Relaxed structures from a DFT study of these cases:
- an O vacancy with 2 N in place of 2 O beside it near the interface of amorphous Al2O3 on amorphous InGa3Zn2O8
- an O vacancy near the interface of amorphous Al2O3 on amorphous InGa3Zn2O8

They can include metastable forms and reference structures, such as a clean host or a free molecule. Learned potentials proposed many of the starting structures, and made any amorphous part.

A periodic cell (Al52Ga30In10N2O155Zn20, charge +2), relaxed in r2SCAN:
269
Lattice="11 0 0 0 11 0 0 0 25.3497" pbc="T T T"
Ga 8.384 3.896 0.217
O 7.882 9.393 0.216
O 0.299 9.916 0.281
In 2.532 3.9 0.429
Zn 7.554 0.345 0.706
Zn 3.639 0.672 0.668
O 5.625 7.186 0.705
Ga 9.598 9.107 0.919
Ga 5.558 5.23 0.957
Ga 3.452 7.33 0.997
O 5.803 3.198 1.201
O 3.7 5.462 1.165
O 8.964 5.456 1.151
In 10.995 6.196 1.242
O 1.531 7.729 1.203
O 8.995 2.816 1.609
O 3.004 2.28 1.661
Zn 10.932 2.879 1.668
O 3.3 10.106 1.721
O 0.384 1.001 1.759
Zn 1.451 9.698 1.898
O 8.976 10.564 2.139
O 6.259 0.35 2.179
O 0.801 4.459 2.305
O 9.854 7.803 2.31
Ga 6.015 2.096 2.613
Zn 8.3 6.411 2.733
O 6.004 5.492 2.801
O 3.938 7.807 2.77
Ga 10.293 0.394 3.127
O 7.25 7.989 3.101
Zn 8.666 3.693 3.245
Ga 5.621 7.265 3.334
Ga 2.788 1.986 3.432
Ga 3.85 9.858 3.438
In 7.27 10.002 3.454
O 0.352 9.827 3.579
O 4.61 2.534 3.848
O 7.259 2.473 3.926
Zn 4.723 4.573 3.868
O 0.883 6.693 3.871
Ga 10.669 8.076 3.954
O 2.854 0.329 4.138
Ga 1.224 4.788 4.066
Zn 2.74 7.112 4.237
O 9.98 1.824 4.29
O 8.705 5.247 4.291
O 5.402 9.745 4.408
O 1.722 2.92 4.568
O 3.063 5.201 4.667
O 2.909 8.87 4.992
O 8.577 10.669 4.969
Zn 1.57 10.304 5.087
Ga 8.263 1.518 5.18
O 5.171 7.178 5.161
Ga 5.402 2.445 5.554
O 5.827 4.245 5.622
O 10.031 8.023 5.653
Zn 10.655 2.872 5.847
O 0.466 4.657 5.813
Ga 4.558 8.786 5.935
O 6.59 1.163 6.1
In 7.744 4.974 6.149
Zn 4.726 5.838 6.408
O 8.698 2.854 6.493
In 2.387 3.834 6.5
Zn 10.68 6.293 6.542
O 3.96 2.366 6.73
In 9.06 9.568 6.711
O 0.545 10.285 6.678
O 4.428 10.386 6.962
O 7.029 9.157 7.215
Ga 6.204 10.782 7.274
O 0.896 2.404 7.448
O 9.102 5.752 7.453
O 1.261 6.989 7.458
Zn 1.611 0.589 7.568
O 3.58 5.026 7.742
O 6.253 5.939 7.67
O 4.145 7.953 7.726
Ga 0.788 8.693 7.709
O 8.836 0.249 8.132
Ga 4.362 1.851 8.445
In 7.952 2.184 8.431
O 10.067 8.813 8.476
Ga 3.776 9.677 8.627
O 6.05 1.086 8.66
Zn 2.782 6.625 8.696
In 6.107 7.77 8.731
O 3.051 0.673 8.877
Ga 5.356 4.767 8.926
O 1.966 9.421 8.872
O 7.045 3.931 9.147
Ga 0.304 2.664 9.206
Zn 8.676 5.08 9.166
O 9.583 3.206 9.523
O 5.349 9.571 9.618
O 4.422 3.224 9.654
O 1.509 3.921 9.849
Ga 9.496 10.922 9.847
Ga 9.421 7.894 9.909
O 0.103 0.913 9.954
O 4.716 6.211 9.957
O 7.676 7.406 10.018
Zn 1.728 10.917 10.251
Zn 6.208 0.111 10.434
O 9.838 6.173 10.467
O 8.1 0.962 10.642
O 1.895 6.823 10.597
Ga 3.001 3.313 10.803
O 9.758 9.45 11.026
In 0.567 5.323 11.199
O 2.755 9.736 11.307
O 2.367 1.727 11.505
In 9.041 2.62 11.593
Zn 7.899 6.244 11.676
Ga 4.414 6.209 11.766
Ga 2.053 8.182 11.837
O 5.197 0.607 11.98
O 10.95 3.429 12.107
O 3.585 4.509 12.123
O 8.135 4.385 12.24
Zn 3.409 0.157 12.409
O 6.078 6.748 12.37
Ga 0.895 1.629 12.707
O 3.471 7.434 12.828
Ga 9.826 9.077 12.877
O 10.029 1.199 13.043
O 8.461 7.823 12.985
O 0.548 8.281 13.048
O 0.441 5.638 13.321
Ga 6.22 0.913 13.421
Ga 6.686 8.138 13.409
O 1.706 0.071 13.456
Zn 4.024 3.514 13.683
O 6.814 10.092 13.787
Al 0.153 4.023 13.92
O 1.416 2.773 14.034
Al 7.911 4.056 13.952
N 6.927 2.49 14.081
Al 0.574 7.032 14.346
N 5.388 2.354 14.489
O 9.689 9.956 14.539
O 9.531 3.729 14.621
Al 3.722 7.499 14.601
O 7.485 5.602 14.758
Ga 9.768 0.869 14.852
O 4.202 5.734 14.957
O 5.724 7.662 14.97
O 3.406 9.316 14.986
Al 2.04 10.53 15.067
O 2.086 6.878 15.199
O 10.234 7.309 15.483
Al 7.41 10.038 15.451
O 3.228 3.526 15.634
Al 5.861 5.846 15.564
Al 1.611 2.564 15.838
O 0.797 4.352 15.805
Al 2.571 5.218 15.809
Al 8.584 6.613 15.9
O 8.313 0.416 16.011
O 2.444 0.987 15.981
O 0.781 9.717 16.04
O 10.754 1.894 16.086
O 8.14 8.493 16.062
Al 10.097 9.012 16.11
Al 4.819 2.912 16.185
Al 9.927 3.596 16.439
O 5.913 9.863 16.399
O 5.869 4.294 16.55
Al 4.213 9.515 16.556
O 9.063 5.187 16.892
O 8.197 2.885 17.049
Al 6.316 8.183 16.956
O 6.925 6.485 17.053
O 4.406 7.825 17.145
Al 7.426 4.429 17.395
Al 8.083 1.241 17.58
O 4.528 1.971 17.603
O 2.722 5.434 17.557
O 3.095 10.26 17.584
O 1.745 2.646 17.762
Al 1.37 9.7 17.754
Al 2.882 1.089 17.886
O 10.319 9.157 18.048
O 10.488 3.528 18.209
Al 3.096 7.078 18.156
O 1.602 8.028 18.187
O 6.679 0.581 18.374
Al 1.398 4.41 18.362
O 1.092 0.268 18.543
O 9.53 0.859 18.519
Al 0.1 1.847 18.486
O 0.293 5.785 18.534
O 6.955 8.546 18.555
Al 9.647 5.109 18.94
Al 10.96 7.478 18.93
Al 7.445 6.875 19.032
O 9.187 6.932 19.018
O 7.654 4.896 19.08
Al 5.313 1.581 19.2
Al 9.613 10.286 19.352
Al 6.513 10.074 19.513
O 3.578 0.998 19.627
O 4.839 9.402 19.675
O 3.615 6.839 19.792
O 6.142 2.953 20.101
O 2.036 4.306 20.075
O 6.096 6.482 20.113
O 0.641 1.942 20.211
O 8.14 10.132 20.254
Al 1.137 0.202 20.467
Al 6.262 4.736 20.554
O 0.366 7.534 20.648
O 2.257 9.799 20.572
O 5.857 0.511 20.656
O 9.932 4.769 20.659
Al 5.041 7.886 20.662
Al 3.924 10.544 20.679
O 10.621 10.328 20.752
Al 3.089 5.546 20.85
Al 1.439 3.072 21.242
O 4.508 4.62 21.381
Al 6.719 1.87 21.491
Al 0.192 5.874 21.55
Al 1.879 8.207 21.545
O 6.417 8.679 21.549
O 3.727 8.241 21.9
Al 7.779 9.629 21.925
O 8.399 2.382 21.969
O 7.328 4.912 22.029
O 1.942 6.292 21.952
Al 9.022 4.256 22.141
O 2.812 2.486 22.246
O 1.141 0.456 22.26
O 0.526 4.014 22.386
O 4.044 10.977 22.483
Al 10.777 10.216 22.592
Al 4.253 3.424 22.67
O 9.257 9.086 22.727
O 5.754 2.505 22.84
O 9.905 6.072 22.756
O 7.25 0.137 22.872
O 0.963 8.871 23.038
Al 2.608 0.862 23.051
O 5.123 6.413 23.383
Al 8.585 1.407 23.472
Al 6.694 5.783 23.451
Al 4.314 7.92 23.504
Al 5.507 10.826 23.521
Al 9.359 7.499 23.557
O 10.081 0.51 23.871
O 9.362 3.792 23.939
O 7.687 7.138 24.037
Al 0.127 3.99 24.072
O 5.493 9.158 24.129
O 4.13 3.507 24.427
O 2.982 8.018 24.646
O 2.189 0.564 24.698
Al 5.791 2.625 24.766
O 6.716 4.592 24.824
Al 1.157 8.406 24.787
O 5.219 0.886 24.899
O 7.622 1.954 24.87
O 1.001 5.192 24.997
O 10.375 7.719 24.991
O 0.599 2.615 25.079
Al 6.675 8.211 25.069
Al 0.482 0.769 25.232

A periodic cell (Al52Ga30In10N2O155Zn20, charge +3, net moment 1 μB), relaxed in r2SCAN:
269
Lattice="11 0 0 0 11 0 0 0 25.3497" pbc="T T T"
Ga 8.378 3.867 0.216
O 7.889 9.387 0.235
O 0.303 9.901 0.298
In 2.53 3.896 0.435
Zn 7.614 0.351 0.73
Zn 3.624 0.658 0.704
O 5.587 7.168 0.66
Ga 9.608 9.09 0.932
Ga 5.556 5.218 0.968
Ga 3.45 7.32 1.031
O 8.966 5.427 1.137
O 5.817 3.204 1.212
O 3.696 5.445 1.21
In 10.995 6.18 1.246
O 1.534 7.716 1.222
O 9.019 2.776 1.584
O 3.008 2.281 1.672
Zn 10.961 2.863 1.692
O 3.321 10.075 1.745
O 0.408 0.984 1.783
Zn 1.465 9.696 1.916
O 9.012 10.556 2.139
O 6.292 0.353 2.18
O 0.799 4.464 2.33
O 9.871 7.783 2.322
Ga 6.052 2.095 2.617
Zn 8.306 6.392 2.72
O 6.021 5.512 2.805
O 3.96 7.784 2.812
O 7.259 7.987 3.035
Ga 10.32 0.371 3.159
Zn 8.726 3.66 3.222
Ga 2.816 1.994 3.445
Ga 5.647 7.275 3.386
In 7.303 9.995 3.438
Ga 3.876 9.857 3.467
O 0.393 9.814 3.61
O 4.642 2.543 3.842
Zn 4.735 4.559 3.832
O 7.294 2.484 3.928
O 0.933 6.703 3.889
Ga 10.695 8.067 3.957
Ga 1.247 4.813 4.086
O 2.886 0.338 4.15
O 10.014 1.837 4.287
O 8.768 5.226 4.251
Zn 2.755 7.15 4.291
O 5.448 9.716 4.397
O 1.776 2.973 4.566
O 3.148 5.248 4.761
O 8.635 10.666 4.926
O 2.985 8.89 5.053
Zn 1.624 10.321 5.132
Ga 8.296 1.509 5.18
O 5.29 7.205 5.238
Ga 5.455 2.454 5.542
O 5.872 4.264 5.603
O 10.018 7.989 5.634
Zn 10.688 2.89 5.839
O 0.493 4.687 5.829
Ga 4.653 8.828 5.987
O 6.62 1.142 6.06
In 7.813 4.916 6.093
Zn 4.708 5.809 6.335
O 8.731 2.859 6.482
In 2.401 3.846 6.532
Zn 10.685 6.309 6.576
O 4.007 2.437 6.708
In 9.073 9.545 6.672
O 0.543 10.283 6.675
O 4.522 10.426 6.991
O 7.043 9.136 7.214
Ga 6.311 10.81 7.328
O 0.913 2.472 7.441
O 9.079 5.753 7.439
O 1.275 7.022 7.462
O 6.228 5.969 7.636
Zn 1.446 0.598 7.726
Ga 0.812 8.728 7.737
O 3.627 5.094 7.758
O 4.202 7.996 7.785
O 8.787 0.256 8.03
Ga 4.387 1.855 8.396
In 8.008 2.235 8.449
O 10.076 8.872 8.466
O 6.098 1.174 8.639
Zn 2.81 6.733 8.7
Ga 3.815 9.759 8.65
In 6.131 7.823 8.816
O 3.081 0.694 8.856
O 7.043 4.086 8.943
Ga 5.282 4.804 8.939
O 2.002 9.44 8.901
Ga 0.303 2.737 9.202
Zn 8.722 5.192 9.237
O 9.584 3.255 9.55
O 4.453 3.231 9.619
O 5.424 9.673 9.63
O 0.198 0.868 9.657
Ga 9.542 10.923 9.728
O 1.564 3.93 9.846
O 7.768 7.263 9.934
Ga 9.481 7.919 9.914
O 4.849 6.262 10.009
O 10.046 6.241 10.349
Zn 1.824 10.985 10.315
Zn 6.275 0.222 10.438
O 8.166 1.007 10.51
O 2.106 6.859 10.614
Ga 3.055 3.3 10.785
O 9.751 9.49 10.965
In 0.689 5.385 11.182
O 2.924 9.789 11.294
O 2.411 1.72 11.481
In 9.089 2.585 11.686
Ga 4.428 6.338 11.811
Zn 7.767 6.371 11.752
Ga 2.161 8.259 11.844
O 5.285 0.942 11.938
O 10.909 3.595 12.13
O 3.69 4.531 12.058
O 8.042 4.508 12.133
O 6.035 7.045 12.395
Zn 3.62 0.161 12.452
O 10.304 1.052 12.764
Ga 1.055 1.525 12.772
Ga 9.855 9.158 12.819
O 0.602 8.329 12.95
O 3.434 7.447 12.962
O 8.461 7.915 12.958
Ga 6.41 1.212 13.315
O 0.875 5.651 13.296
O 1.967 0.071 13.51
N 7.981 2.184 13.649
Ga 6.733 8.344 13.55
Zn 3.343 3.886 13.751
Al 8.071 4.097 13.835
Al 0.244 4.117 13.868
O 6.628 10.211 13.864
O 1.539 2.847 13.97
Al 0.75 7.098 14.26
O 9.692 10.077 14.401
Ga 9.405 1.013 14.55
O 9.648 4.21 14.616
O 7.447 5.531 14.752
Al 3.739 7.512 14.773
O 4.173 5.693 14.952
N 5.586 1.481 15.055
O 5.767 7.65 15.063
O 3.398 9.314 15.084
Al 2.027 10.487 15.146
O 2.098 6.897 15.336
O 10.331 7.31 15.252
Al 6.561 10.901 15.519
O 3.271 3.47 15.623
Al 5.836 5.81 15.595
Al 8.786 6.491 15.658
O 10.613 2.007 15.771
Al 1.514 2.534 15.847
O 0.879 4.334 15.829
Al 2.552 5.228 15.917
Al 9.945 9.032 15.878
O 8.183 0.341 16.039
O 2.341 0.973 16.048
O 8.269 8.215 16.04
O 0.681 9.683 16.037
Al 4.801 2.755 16.214
Al 9.902 3.635 16.394
O 5.867 4.148 16.42
O 5.759 9.795 16.566
Al 4.087 9.349 16.73
Al 6.611 8.2 16.75
O 8.2 2.917 16.945
O 9.057 5.241 16.918
O 4.141 7.646 17.049
O 6.724 6.377 17.153
Al 7.388 4.468 17.328
Al 8.097 1.277 17.541
O 4.383 1.982 17.697
O 2.655 5.338 17.655
O 2.954 10.203 17.652
O 1.631 2.597 17.785
Al 1.18 9.646 17.776
Al 2.768 1.035 17.937
O 10.431 3.511 18.201
Al 2.953 7.015 18.183
O 10.283 9.147 18.156
O 6.635 0.653 18.322
O 1.487 7.986 18.26
Al 1.304 4.358 18.402
O 6.957 8.548 18.464
O 1.004 0.246 18.599
O 9.477 0.877 18.56
Al 0.036 1.846 18.596
O 0.226 5.755 18.643
Al 7.348 6.845 18.936
Al 9.556 5.08 18.983
Al 10.838 7.471 18.963
O 7.605 4.807 19.064
O 9.095 6.886 19.117
Al 5.226 1.588 19.233
Al 6.49 10.092 19.355
Al 9.562 10.277 19.381
O 3.493 0.947 19.688
O 4.862 9.351 19.707
O 3.567 6.819 19.804
O 6.069 2.926 20.146
O 2.003 4.251 20.1
O 6.068 6.458 20.106
O 8.05 10.077 20.246
O 0.591 1.921 20.29
Al 1.109 0.164 20.501
Al 6.25 4.711 20.535
O 5.813 0.472 20.619
O 2.229 9.753 20.614
O 9.881 4.692 20.697
O 0.281 7.503 20.708
Al 4.987 7.811 20.661
Al 3.908 10.503 20.704
Al 3.053 5.503 20.832
O 10.556 10.333 20.802
Al 1.437 3.036 21.289
O 4.475 4.62 21.41
Al 6.675 1.814 21.498
Al 0.129 5.798 21.58
Al 1.843 8.195 21.574
O 6.364 8.579 21.655
O 1.889 6.294 21.903
O 3.702 8.198 21.923
Al 7.734 9.607 21.93
O 8.355 2.349 21.959
O 7.286 4.887 22.035
Al 8.948 4.185 22.146
O 1.13 0.416 22.295
O 2.807 2.449 22.285
O 0.559 4.028 22.414
O 4.036 10.934 22.506
Al 10.74 10.203 22.628
Al 4.243 3.403 22.684
O 9.213 9.069 22.741
O 9.871 6.03 22.799
O 7.213 0.129 22.854
O 5.725 2.459 22.857
Al 2.602 0.823 23.076
O 0.93 8.845 23.061
O 5.122 6.428 23.381
Al 8.575 1.412 23.479
Al 6.697 5.777 23.457
Al 4.31 7.944 23.53
Al 9.35 7.482 23.572
Al 5.492 10.842 23.555
O 10.056 0.495 23.897
O 9.349 3.71 23.923
Al 0.111 3.972 24.085
O 7.676 7.132 24.056
O 5.503 9.164 24.142
O 4.137 3.533 24.439
O 2.185 0.539 24.725
O 2.979 8.011 24.667
Al 5.775 2.616 24.781
O 6.714 4.587 24.823
Al 1.153 8.396 24.81
O 5.185 0.89 24.926
O 7.597 1.938 24.874
O 0.991 5.177 25.004
O 10.369 7.707 25.006
O 0.601 2.601 25.092
Al 6.682 8.213 25.09
Al 0.481 0.755 25.256

A periodic cell (Al52Ga30In10N2O155Zn20, charge +4), relaxed in r2SCAN:
269
Lattice="11 0 0 0 11 0 0 0 25.3497" pbc="T T T"
Ga 8.374 3.873 0.216
O 7.868 9.395 0.229
O 0.3 9.929 0.293
In 2.53 3.903 0.414
Zn 7.467 0.319 0.669
Zn 3.642 0.683 0.658
O 5.641 7.193 0.735
Ga 5.556 5.216 0.932
Ga 9.593 9.118 0.919
Ga 3.46 7.332 0.98
O 8.965 5.441 1.137
O 5.817 3.178 1.197
O 3.704 5.464 1.163
In 10.988 6.203 1.219
O 1.539 7.729 1.201
O 8.963 2.806 1.641
O 0.396 1.037 1.746
O 3.017 2.293 1.659
Zn 10.903 2.91 1.652
O 3.307 10.135 1.739
Zn 1.469 9.679 1.889
O 6.238 0.325 2.201
O 8.966 10.549 2.18
O 0.786 4.479 2.303
O 9.851 7.803 2.31
Ga 5.978 2.073 2.607
Zn 8.312 6.417 2.702
O 6.017 5.452 2.778
O 3.952 7.826 2.759
Ga 10.315 0.406 3.079
O 7.254 7.982 3.134
Zn 8.58 3.692 3.242
Ga 5.63 7.225 3.267
Ga 2.766 1.989 3.419
Ga 3.869 9.898 3.447
In 7.277 9.991 3.466
O 0.352 9.833 3.565
O 4.591 2.539 3.847
Zn 4.7 4.58 3.841
O 0.866 6.712 3.912
O 7.183 2.421 4
Ga 10.654 8.095 3.955
Ga 1.205 4.807 4.058
O 2.858 0.348 4.164
Zn 2.734 7.118 4.183
O 9.966 1.76 4.307
O 8.694 5.243 4.275
O 5.403 9.834 4.486
O 1.69 2.916 4.559
O 3.053 5.204 4.661
O 2.907 8.87 4.973
O 5.206 7.155 5.117
Zn 1.557 10.303 5.059
O 8.449 10.654 5.111
Ga 8.279 1.509 5.199
Ga 5.449 2.472 5.52
O 5.82 4.272 5.614
O 10.047 8.069 5.679
Zn 10.676 2.868 5.805
O 0.468 4.662 5.812
Ga 4.562 8.748 5.868
In 7.745 4.998 6.12
O 6.632 1.283 6.339
Zn 4.707 5.846 6.408
O 8.732 2.872 6.474
In 2.393 3.818 6.458
Zn 10.685 6.302 6.499
O 3.968 2.329 6.682
O 0.546 10.312 6.669
In 9.013 9.556 6.792
O 4.321 10.334 7.034
O 6.987 9.191 7.331
Ga 6.099 10.777 7.272
O 0.853 2.401 7.441
O 9.098 5.795 7.432
Zn 1.659 0.61 7.493
O 1.254 6.999 7.465
O 4.16 7.789 7.602
O 6.276 5.889 7.665
Ga 0.751 8.701 7.652
O 3.573 4.978 7.752
In 7.885 2.159 8.322
O 8.851 0.293 8.435
Ga 4.303 1.857 8.409
O 10.069 8.778 8.464
Ga 3.701 9.349 8.523
Zn 2.709 6.489 8.681
In 6.147 7.682 8.743
O 5.917 0.948 8.781
O 1.932 9.476 8.836
Ga 5.435 4.745 8.946
O 2.8 1.023 8.999
Zn 8.783 5.017 9.105
Ga 0.37 2.633 9.217
O 7.123 3.89 9.158
O 9.615 3.137 9.501
O 4.526 3.218 9.629
O 5.096 9.269 9.697
O 1.53 3.94 9.859
Ga 9.455 7.894 9.919
O 4.848 6.176 10.009
Ga 9.488 0.012 10.128
O 7.705 7.474 10.061
Zn 1.73 10.875 10.22
O 0.14 1.018 10.346
Zn 5.444 10.936 10.387
O 9.849 6.144 10.485
O 1.955 6.896 10.57
Ga 3.087 3.387 10.713
O 8.08 0.964 11.129
O 9.826 9.447 11.069
In 0.648 5.393 11.212
O 2.826 9.841 11.342
In 9.152 2.781 11.556
Zn 7.917 6.275 11.668
Ga 4.536 6.246 11.834
O 2.604 2.006 11.866
Ga 2.192 8.228 11.852
O 5.236 0.742 12.05
O 0.004 3.492 12.129
O 3.602 4.588 12.074
O 7.984 4.332 12.27
Zn 3.424 0.224 12.546
O 6.179 6.806 12.454
Ga 6.974 0.724 12.608
Ga 0.835 1.6 12.642
O 3.564 7.479 12.871
Ga 9.949 9.045 12.911
O 8.592 7.795 12.993
O 0.667 8.266 13.021
O 9.986 1.292 13.097
O 0.496 5.632 13.324
O 1.666 0.088 13.466
Zn 3.131 3.396 13.477
Ga 6.875 8.156 13.533
O 6.915 10.186 13.699
Al 0.132 4.049 13.967
Al 7.896 4.166 13.989
N 6.81 2.301 14.075
O 1.343 2.728 14.054
Al 0.658 7.039 14.335
O 9.847 9.957 14.512
O 9.482 3.745 14.633
Al 3.762 7.547 14.693
O 7.514 5.671 14.792
Ga 9.815 0.784 14.876
N 6.058 1.817 14.954
O 4.271 5.801 14.988
O 5.857 7.764 15.04
O 3.425 9.37 14.986
Al 2.024 10.524 15.093
O 2.135 6.871 15.2
Al 6.71 10.906 15.309
O 3.354 3.47 15.432
O 10.344 7.271 15.463
Al 5.887 5.957 15.644
O 0.878 4.34 15.759
Al 2.656 5.228 15.78
O 8.239 0.476 15.944
Al 1.562 2.541 15.878
Al 8.708 6.609 15.918
O 2.45 1.004 15.965
O 10.732 1.9 16.078
O 8.312 8.387 16.095
Al 10.076 8.986 16.093
O 0.778 9.719 16.072
Al 4.862 2.941 16.219
O 5.82 9.934 16.4
Al 9.864 3.546 16.479
O 5.923 4.298 16.467
Al 4.159 9.43 16.637
Al 6.661 8.354 16.789
O 9.077 5.165 16.899
O 8.159 2.883 17.022
O 4.242 7.727 16.993
O 6.91 6.509 17.109
Al 7.431 4.462 17.409
O 2.739 5.354 17.533
Al 8.095 1.236 17.596
O 4.511 1.993 17.592
O 3.047 10.258 17.592
O 1.748 2.652 17.746
Al 1.325 9.681 17.794
Al 2.864 1.071 17.899
Al 3.049 7.029 18.121
O 10.344 9.16 18.08
O 10.472 3.506 18.211
O 1.577 7.998 18.195
O 6.663 0.602 18.343
Al 1.403 4.403 18.375
O 9.542 0.85 18.495
Al 0.097 1.844 18.527
O 0.289 5.766 18.543
O 6.978 8.614 18.499
O 1.089 0.285 18.553
Al 10.944 7.468 18.942
Al 9.637 5.111 18.971
Al 7.414 6.914 18.976
O 9.169 6.924 19.001
O 7.656 4.876 19.09
Al 5.309 1.584 19.203
Al 9.622 10.281 19.357
O 3.575 1.003 19.616
O 4.799 9.405 19.601
Al 6.502 10.048 19.557
O 3.613 6.819 19.75
O 6.132 2.954 20.101
O 2.053 4.299 20.073
O 6.101 6.5 20.091
O 0.645 1.954 20.229
O 8.149 10.193 20.248
Al 1.137 0.208 20.484
Al 6.267 4.748 20.547
O 5.845 0.508 20.639
Al 5.013 7.89 20.595
O 2.246 9.798 20.564
O 9.934 4.764 20.676
O 0.343 7.526 20.66
Al 3.917 10.535 20.661
Al 3.097 5.552 20.846
O 10.621 10.339 20.761
Al 1.456 3.079 21.254
O 4.52 4.637 21.388
O 6.409 8.766 21.411
Al 6.719 1.861 21.488
Al 1.866 8.206 21.537
Al 0.196 5.868 21.57
O 1.951 6.303 21.943
O 3.733 8.235 21.866
Al 7.789 9.653 21.906
O 8.397 2.389 21.958
O 7.324 4.919 22.027
Al 9.007 4.248 22.141
O 2.828 2.485 22.245
O 1.145 0.46 22.269
O 0.553 4.032 22.391
O 4.044 10.97 22.47
Al 10.774 10.222 22.597
Al 4.263 3.43 22.668
O 9.249 9.088 22.722
O 5.753 2.493 22.84
O 9.914 6.058 22.785
O 7.251 0.152 22.858
Al 2.618 0.864 23.048
O 0.959 8.874 23.037
Al 6.693 5.783 23.449
O 5.125 6.422 23.412
Al 8.599 1.43 23.47
Al 4.306 7.926 23.479
Al 5.511 10.827 23.5
Al 9.361 7.501 23.552
O 10.085 0.516 23.873
O 9.36 3.763 23.935
O 7.686 7.144 24.024
Al 0.123 4.009 24.066
O 5.513 9.149 24.083
O 4.14 3.503 24.429
O 2.988 8.041 24.64
O 2.196 0.577 24.697
Al 5.795 2.615 24.757
O 6.715 4.588 24.82
Al 1.157 8.417 24.782
O 5.246 0.862 24.907
O 7.624 1.955 24.872
O 1.005 5.206 24.99
O 10.369 7.736 24.994
O 0.599 2.635 25.08
Al 6.671 8.207 25.058
Al 0.488 0.785 25.222
